Relaxed structures: PdCoO2 on Si(111)

The contact is strained to fit the semiconductor's face, in one or more orientations, and the learned potential PET-MAD chose the terminations. DFT then relaxed each cell, with the semiconductor's middle held.

A periodic cell with two interfaces (Co14O44Pd21Si67), relaxed in r2SCAN:
146
Lattice="7.6929 0 0 -3.8464 6.6622 0 -0.921 -1.053 43.0168" pbc="T T T"
Si 0 0 1.178
Si 3.846 0 1.178
Si -1.923 3.331 1.178
Si 1.923 3.331 1.178
Si 1.923 1.11 1.963
Si 5.77 1.11 1.963
Si 0 4.442 1.963
Si 3.846 4.442 1.963
Si 1.923 1.11 4.318
Si 5.77 1.11 4.318
Si 0 4.441 4.318
Si 3.846 4.441 4.318
Si 0 2.221 5.104
Si 3.846 2.221 5.104
Si -1.923 5.552 5.104
Si 1.923 5.552 5.104
Si 3.846 2.294 7.431
Si -0.01 2.155 7.489
Si 1.9 5.536 7.474
Si -1.912 5.556 7.473
Si 3.844 0.095 8.17
Si -0.014 -0.083 8.327
Si -1.9 3.332 8.267
Si 1.887 3.308 8.268
Si 3.841 0.142 10.493
Si 1.863 3.244 10.635
Si -1.882 3.287 10.635
Si -0.025 -0.235 10.725
Si 0.004 4.6 11.193
Si 1.821 1.017 11.446
Si 5.846 1.067 11.447
Si 3.826 4.147 11.577
O 0.035 5.236 12.694
Si 1.645 1.085 13.829
Si 6.049 1.254 13.82
Si 3.824 3.469 13.932
Si 0.029 5.605 14.247
O 0.001 1.199 14.303
O 5.289 2.66 14.311
O 2.61 2.337 14.361
O 2.401 -0.253 14.508
O 5.104 0.069 14.529
O 3.637 4.82 14.716
O 0.223 4.195 14.904
Pd 5.034 0.183 16.71
Pd 0.017 1.212 16.657
Pd 2.71 2.252 16.663
Pd -2.18 3.04 16.661
Pd 3.439 4.953 16.715
Pd -1.608 6.082 16.706
Pd 0.464 4.103 16.827
O 4.987 0.242 18.691
O 0.035 1.206 18.681
O 2.779 2.169 18.673
O -2.153 3.108 18.677
O 3.338 5.013 18.696
O -1.612 5.965 18.691
O 0.593 4.051 18.766
Co 6.635 -0.066 19.62
Co 1.686 0.891 19.613
Co 4.435 1.842 19.604
Co -0.513 2.786 19.637
Co 2.242 3.741 19.637
Co -2.708 4.694 19.616
Co 0.04 5.645 19.64
O 0.592 -0.379 20.546
O 3.334 0.583 20.54
O 6.073 1.516 20.543
O 3.898 3.421 20.542
O 1.14 2.463 20.56
O -1.067 4.378 20.562
O 1.694 5.333 20.562
Pd 0.595 -0.378 22.548
Pd 3.337 0.573 22.542
Pd -1.612 1.518 22.544
Pd 3.894 3.426 22.542
Pd 1.13 2.468 22.555
Pd -1.064 4.383 22.561
Pd 1.685 5.319 22.555
O 0.595 -0.379 24.532
O 3.334 0.563 24.525
O -1.606 1.521 24.526
O 1.124 2.477 24.54
O 3.891 3.426 24.524
O -1.058 4.383 24.548
O 1.678 5.304 24.534
Co 4.975 0.249 25.435
Co 2.789 2.161 25.442
Co 3.341 4.992 25.448
Co 0.04 1.218 25.459
Co -2.155 3.113 25.459
Co 0.587 4.054 25.481
Co -1.613 5.957 25.468
O 6.618 -0.089 26.353
O 1.684 0.916 26.38
O 4.444 1.828 26.352
O -0.532 2.788 26.432
O 2.245 3.733 26.403
O -2.71 4.699 26.39
O 0.056 5.64 26.416
Pd 6.654 -0.226 28.3
Pd 4.171 1.279 28.433
Pd 1.348 1.201 28.465
Pd 2.858 3.643 28.563
Pd 0.292 5.278 28.564
Pd -0.835 2.799 28.722
Pd -2.451 5.005 28.657
Si 2.737 0.047 29.816
Si 4.692 2.984 29.853
O -0.767 -0.196 30.345
Si -0.044 1.346 30.268
Si 0.323 4.218 30.548
O 4.8 2.358 31.397
O 1.792 4.322 31.378
O 2.431 0.158 31.454
Si 2.785 5.57 31.693
O -0.35 1.762 31.842
O -0.799 4.369 31.764
O -3.418 5.233 32.317
Si -1.756 5.53 32.415
Si -1.899 1.632 32.477
O 5.729 -0.037 32.578
Si 1.077 2.284 34.545
Si 5.097 2.218 34.704
Si -1.056 5.598 34.715
Si 2.96 5.546 35.31
Si 4.784 0.027 35.527
Si 3.022 3.24 35.456
Si 1.009 0.179 35.587
Si -0.767 3.384 35.565
Si 1.002 0.057 37.913
Si 4.849 0.057 37.913
Si -0.921 3.389 37.913
Si 2.925 3.389 37.913
Si -0.921 1.168 38.699
Si 2.925 1.168 38.699
Si -2.844 4.499 38.699
Si 1.002 4.499 38.699
Si -0.921 1.168 41.054
Si 2.925 1.168 41.054
Si -2.844 4.499 41.054
Si 1.002 4.499 41.054
Si 1.002 2.278 41.839
Si 4.849 2.278 41.839
Si -0.921 5.609 41.839
Si 2.925 5.609 41.839

A periodic cell with two interfaces (Co26O82Pd39Si126), relaxed in r2SCAN:
273
Lattice="-1.9232 9.9933 0 -7.6929 -6.6622 0 1.4874 0.9559 44.8392" pbc="T T T"
Si -5.77 -3.331 1.178
Si -7.693 0 1.178
Si -3.846 0 1.178
Si 0 0 1.178
Si -5.77 3.331 1.178
Si -1.923 3.331 1.178
Si -3.846 6.662 1.178
Si -7.693 -2.221 1.963
Si -3.846 -2.221 1.963
Si -5.77 1.11 1.963
Si -1.923 1.11 1.963
Si -7.693 4.441 1.963
Si -3.846 4.441 1.963
Si -1.923 7.773 1.963
Si -7.693 -2.221 4.318
Si -3.846 -2.221 4.318
Si -5.77 1.11 4.318
Si -1.923 1.11 4.318
Si -7.693 4.441 4.318
Si -3.846 4.441 4.318
Si -1.923 7.773 4.318
Si -7.693 -4.441 5.104
Si -5.77 -1.11 5.104
Si -1.923 -1.11 5.104
Si -7.693 2.221 5.104
Si -3.846 2.221 5.104
Si -5.77 5.552 5.104
Si -1.923 5.552 5.104
Si -5.76 -1.109 7.422
Si -7.716 -4.481 7.474
Si -1.914 -1.113 7.508
Si -7.7 2.232 7.456
Si -3.864 2.227 7.474
Si -5.758 5.565 7.452
Si -1.949 5.553 7.48
Si -5.786 -3.334 8.149
Si -7.676 -0.006 8.175
Si -5.793 3.355 8.243
Si -3.862 0 8.258
Si -1.934 3.328 8.265
Si -3.865 6.668 8.342
Si 0.023 -0.03 8.355
Si -5.826 -3.303 10.458
Si -7.588 -0.108 10.494
Si -3.974 0.019 10.61
Si -5.811 3.384 10.597
Si -1.999 3.372 10.621
Si -4.116 6.618 10.735
Si -1.568 9.912 10.752
Si -7.695 -2.268 11.319
Si -4.069 -2.187 11.447
Si -5.83 1.193 11.376
Si -3.921 4.403 11.445
Si -7.607 4.642 11.475
O -0.969 0.364 11.581
Si -2.316 1.264 11.605
O -2.96 7.381 11.581
Si -1.38 7.769 11.667
Si -7.353 -2.171 13.63
Si -5.67 1.634 13.702
Si -6.104 -4.876 13.791
Si -4.38 -2.378 13.787
Si -4.01 4.137 13.793
Si -2.734 1.431 13.899
Si -0.89 7.257 13.908
O -5.869 -1.604 14.127
O -5.408 3.223 14.137
O -7.37 -3.749 14.16
O -4.782 -3.948 14.275
O -4.307 0.911 14.333
O -2.812 3.07 14.328
O -0.747 5.564 14.275
O -7.035 1.092 14.433
O -8.2 3.755 14.545
O -3.909 5.52 14.523
O -3.188 -1.728 14.559
O -1.551 0.681 14.593
O -2.104 7.907 14.637
Pd -4.721 -4.03 16.478
Pd -7.549 -3.802 16.451
Pd -3.106 -1.747 16.537
Pd -5.91 -1.485 16.453
Pd -4.288 0.811 16.512
Pd -2.684 3.134 16.498
Pd -5.497 3.376 16.465
Pd -8.296 3.665 16.532
Pd -1.016 5.449 16.483
Pd -3.856 5.659 16.517
Pd -1.498 0.573 16.559
Pd -7.094 1.099 16.55
Pd -2.213 7.983 16.583
O -4.734 -4.051 18.481
O -3.097 -1.741 18.526
O -5.92 -1.484 18.474
O -1.477 0.553 18.54
O -4.288 0.814 18.5
O -7.108 1.078 18.516
O 0.136 2.866 18.472
O -2.664 3.131 18.491
O -5.48 3.386 18.485
O -8.301 3.627 18.519
O -1.049 5.433 18.486
O -3.849 5.703 18.512
O -2.239 8.003 18.557
Co -6.221 -4.731 19.449
Co -7.404 -2.171 19.44
Co -4.592 -2.427 19.454
Co -2.961 -0.121 19.481
Co -5.773 0.131 19.458
Co -1.335 2.189 19.462
Co -4.146 2.446 19.454
Co -6.958 2.702 19.465
Co -2.522 4.752 19.46
Co -5.332 5.008 19.457
Co -0.897 7.053 19.473
Co -3.708 7.312 19.492
Co -2.077 9.618 19.496
O -6.076 -3.107 20.407
O -1.64 -1.056 20.45
O -4.452 -0.809 20.425
O -7.249 -0.557 20.415
O 0 1.264 20.428
O -2.818 1.514 20.43
O -5.62 1.758 20.421
O -8.426 2.009 20.433
O -1.184 3.814 20.416
O -4.002 4.065 20.424
O -6.814 4.326 20.417
O -2.368 6.363 20.435
O -5.199 6.622 20.432
Pd -6.074 -3.109 22.418
Pd -1.643 -1.054 22.432
Pd -4.453 -0.806 22.427
Pd -7.253 -0.557 22.419
Pd -0.008 1.257 22.422
Pd -2.821 1.512 22.431
Pd -5.621 1.76 22.423
Pd -8.431 2.009 22.419
Pd -1.191 3.808 22.425
Pd -4 4.064 22.432
Pd -6.807 4.324 22.419
Pd -2.373 6.36 22.429
Pd -5.19 6.624 22.431
O -6.072 -3.11 24.426
O -1.648 -1.055 24.416
O -4.454 -0.803 24.43
O -7.256 -0.56 24.421
O -0.013 1.254 24.415
O -2.825 1.512 24.435
O -5.622 1.764 24.426
O -8.434 2.01 24.401
O -1.197 3.802 24.434
O -3.998 4.061 24.443
O -6.798 4.326 24.419
O -2.381 6.352 24.422
O -5.184 6.621 24.433
Co -4.742 -4.053 25.394
Co -3.116 -1.747 25.385
Co -5.928 -1.491 25.396
Co -1.484 0.564 25.377
Co -4.301 0.823 25.393
Co -7.113 1.076 25.37
Co 0.141 2.865 25.39
Co -2.67 3.126 25.41
Co -5.482 3.381 25.396
Co -8.289 3.636 25.358
Co -1.047 5.428 25.389
Co -3.853 5.685 25.401
Co -2.228 7.991 25.354
O -6.224 -4.749 26.338
O -2.966 -0.123 26.334
O -6.976 2.696 26.324
O -0.904 7.064 26.31
O -3.696 7.321 26.33
O -2.065 9.607 26.292
O -4.594 -2.432 26.365
O -7.409 -2.177 26.36
O -5.786 0.141 26.35
O -1.331 2.184 26.364
O -4.153 2.439 26.377
O -2.517 4.75 26.379
O -5.339 5.006 26.369
Pd -6.211 -4.703 28.332
Pd -2.972 -0.144 28.298
Pd -5.779 0.145 28.336
Pd -6.961 2.703 28.313
Pd -0.877 7.045 28.291
Pd -3.695 7.285 28.316
Pd -2.084 9.628 28.265
Pd -4.57 -2.42 28.384
Pd -7.384 -2.179 28.351
Pd -1.358 2.169 28.366
Pd -4.156 2.44 28.397
Pd -2.518 4.758 28.398
Pd -5.346 4.986 28.371
O -0.261 -0.289 30.211
O -6.15 -4.564 30.325
O -6.872 2.684 30.29
O -0.815 6.938 30.256
O -3.783 7.196 30.303
O -3.023 -0.135 30.413
O -7.247 -2.114 30.52
O -5.751 0.046 30.514
O -1.617 2.055 30.57
O -5.276 4.904 30.573
O -4.65 -2.267 30.708
O -4.189 2.561 30.721
O -2.689 4.705 30.684
Si -7.324 -0.475 30.947
Si -1.475 0.362 30.939
Si -6.048 -3.181 31.054
Si -4.388 -0.678 31.144
Si -5.679 3.334 31.06
Si -3.954 5.833 31.054
Si -2.703 3.127 31.216
Si -0.982 -0.15 33.176
Si -0.045 6.355 33.24
O -1.391 7.258 33.264
O -1.326 10.235 33.259
Si -6.133 -3.446 33.4
Si -5.986 3.144 33.399
Si -4.37 6.308 33.37
Si -4.224 -0.237 33.468
Si -2.359 3.226 33.525
Si -7.862 4.332 34.108
Si -2.716 7.702 34.091
Si -4.242 -2.428 34.246
Si -6.079 0.937 34.233
Si -0.362 4.248 34.222
Si -2.466 1.065 34.348
Si -4.229 4.259 34.386
Si -8.112 4.282 36.5
Si -2.383 7.648 36.487
Si -4.26 -2.398 36.599
Si -6.192 0.956 36.584
Si -0.426 4.291 36.578
Si -2.377 0.963 36.666
Si -4.267 4.29 36.694
Si -0.446 8.732 37.332
Si -6.189 -1.27 37.366
Si -2.352 -1.275 37.384
Si -4.293 2.065 37.419
Si -0.411 2.065 37.361
Si -6.219 5.385 37.388
Si -2.337 5.437 37.367
Si -6.205 -1.265 39.736
Si -2.359 -1.265 39.736
Si -4.282 2.066 39.736
Si -0.436 2.066 39.736
Si -6.205 5.397 39.736
Si -2.359 5.397 39.736
Si -0.436 8.728 39.736
Si -6.205 -3.486 40.521
Si -4.282 -0.155 40.521
Si -0.436 -0.155 40.521
Si -6.205 3.177 40.521
Si -2.359 3.177 40.521
Si -4.282 6.508 40.521
Si -0.436 6.508 40.521
Si -6.205 -3.486 42.876
Si -4.282 -0.155 42.876
Si -0.436 -0.155 42.876
Si -6.205 3.177 42.876
Si -2.359 3.177 42.876
Si -4.282 6.508 42.876
Si -0.436 6.508 42.876
Si -4.282 -2.375 43.661
Si -6.205 0.956 43.661
Si -2.359 0.956 43.661
Si -8.129 4.287 43.661
Si -4.282 4.287 43.661
Si -0.436 4.287 43.661
Si -2.359 7.618 43.661

A periodic cell with two interfaces (Co14O45Pd21Si64), relaxed in r2SCAN:
144
Lattice="7.6929 0 0 -3.8464 6.6622 0 -1.3208 -2.8849 41.567" pbc="T T T"
Si 0 0 1.178
Si 3.846 0 1.178
Si -1.923 3.331 1.178
Si 1.923 3.331 1.178
Si 1.923 1.11 1.963
Si 5.77 1.11 1.963
Si 0 4.442 1.963
Si 3.846 4.442 1.963
Si 1.923 1.11 4.318
Si 5.77 1.11 4.318
Si 0 4.441 4.318
Si 3.846 4.441 4.318
Si 0 2.221 5.103
Si 3.846 2.221 5.103
Si -1.923 5.552 5.103
Si 1.923 5.552 5.103
Si -2.002 5.359 7.427
Si 2.275 5.616 7.439
Si 3.725 2.036 7.471
Si -0.076 2.277 7.463
Si -2.063 3.135 8.249
Si 0.177 0.146 8.254
O 0.844 3.241 8.425
Si 3.403 -0.049 8.511
Si 2.456 3.607 8.486
O 1.091 6.068 8.485
Si -0.183 0.302 10.599
Si -1.676 3.205 10.581
Si 2.886 -0.383 10.777
Si 2.952 3.954 10.773
O -0.924 1.756 11.083
O -0.868 4.586 11.071
O 4.51 3.458 11.248
O 2.86 5.617 11.168
O 1.332 0.093 11.261
O 4.027 0.445 11.477
O 1.828 3.088 11.455
Pd 1.314 -0.044 13.423
Pd -0.924 1.769 13.379
Pd 1.825 2.839 13.441
Pd 4.54 3.591 13.417
Pd -0.455 4.577 13.369
Pd 2.472 5.621 13.393
Pd 4.032 0.696 13.453
O 1.281 -0.127 15.405
O 4.025 0.821 15.423
O -0.927 1.772 15.391
O 1.82 2.718 15.416
O -3.125 3.667 15.402
O -0.374 4.621 15.385
O 2.373 5.584 15.392
Co 4.571 -0.768 16.327
Co -0.375 0.186 16.327
Co 2.374 1.137 16.34
Co 5.12 2.087 16.334
Co 0.174 3.039 16.327
Co 2.92 3.991 16.331
Co -2.02 4.941 16.323
O 2.923 -0.458 17.258
O 5.673 0.499 17.257
O 0.719 1.453 17.258
O 3.472 2.409 17.264
O -1.474 3.359 17.251
O 1.272 4.308 17.253
O -3.67 5.262 17.254
Pd 2.92 -0.453 19.25
Pd 5.672 0.498 19.248
Pd 0.724 1.45 19.248
Pd -1.475 3.358 19.244
Pd 1.277 4.311 19.245
Pd 3.473 2.409 19.252
Pd -3.669 5.262 19.25
O 0.178 -1.401 21.248
O 2.919 -0.45 21.243
O 5.67 0.496 21.24
O 0.73 1.448 21.239
O 3.476 2.407 21.243
O -1.476 3.358 21.234
O 1.281 4.312 21.237
Co 6.22 -1.085 22.172
Co 1.276 -0.134 22.176
Co 4.024 0.818 22.165
Co -0.924 1.77 22.16
Co 1.825 2.724 22.164
Co -3.12 3.671 22.17
Co -0.374 4.625 22.161
O 4.57 -0.771 23.102
O -0.378 0.192 23.102
O 2.377 1.138 23.095
O -2.572 2.08 23.085
O 0.175 3.045 23.066
O 2.919 3.992 23.105
O -2.015 4.933 23.106
Pd 0.293 3.001 25.029
Pd 4.569 -0.773 25.112
Pd -0.428 0.273 25.094
Pd 2.359 1.026 25.075
Pd -2.694 2.134 25.062
Pd 2.938 4.088 25.107
Pd -1.972 4.847 25.107
O 0.535 2.892 26.995
O -2.915 2.252 27.052
O 2.211 0.683 27.234
O -0.48 0.385 27.295
O 3.119 4.446 27.345
O 4.568 -0.774 27.37
O -1.901 4.744 27.353
Si 0.78 1.494 27.674
Si -3.13 3.629 27.781
Si -1.488 -0.819 27.862
Si 2.937 -0.686 27.868
Si 0.821 2.2 29.922
O -0.601 3 29.963
Si -3.332 3.025 30.1
Si -1.418 -0.704 30.199
Si 2.718 -0.55 30.206
Si 4.53 0.732 30.913
Si 2.345 3.713 30.936
Si 0.625 0.212 31.015
Si -1.439 3.973 30.991
Si 0.614 0.374 33.349
Si 4.473 0.523 33.282
Si 2.478 3.745 33.298
Si -1.274 3.79 33.328
Si 0.59 -1.836 34.107
Si 4.463 -1.719 34.096
Si 2.516 1.541 34.107
Si -1.287 1.564 34.105
Si 0.602 -1.774 36.464
Si 4.449 -1.774 36.464
Si -1.321 1.557 36.464
Si 2.526 1.557 36.464
Si -1.321 -0.664 37.249
Si 2.526 -0.664 37.249
Si -3.244 2.667 37.249
Si 0.602 2.667 37.249
Si -1.321 -0.664 39.604
Si 2.526 -0.664 39.604
Si -3.244 2.667 39.604
Si 0.602 2.667 39.604
Si 0.602 0.446 40.389
Si 4.449 0.446 40.389
Si -1.321 3.777 40.389
Si 2.526 3.777 40.389
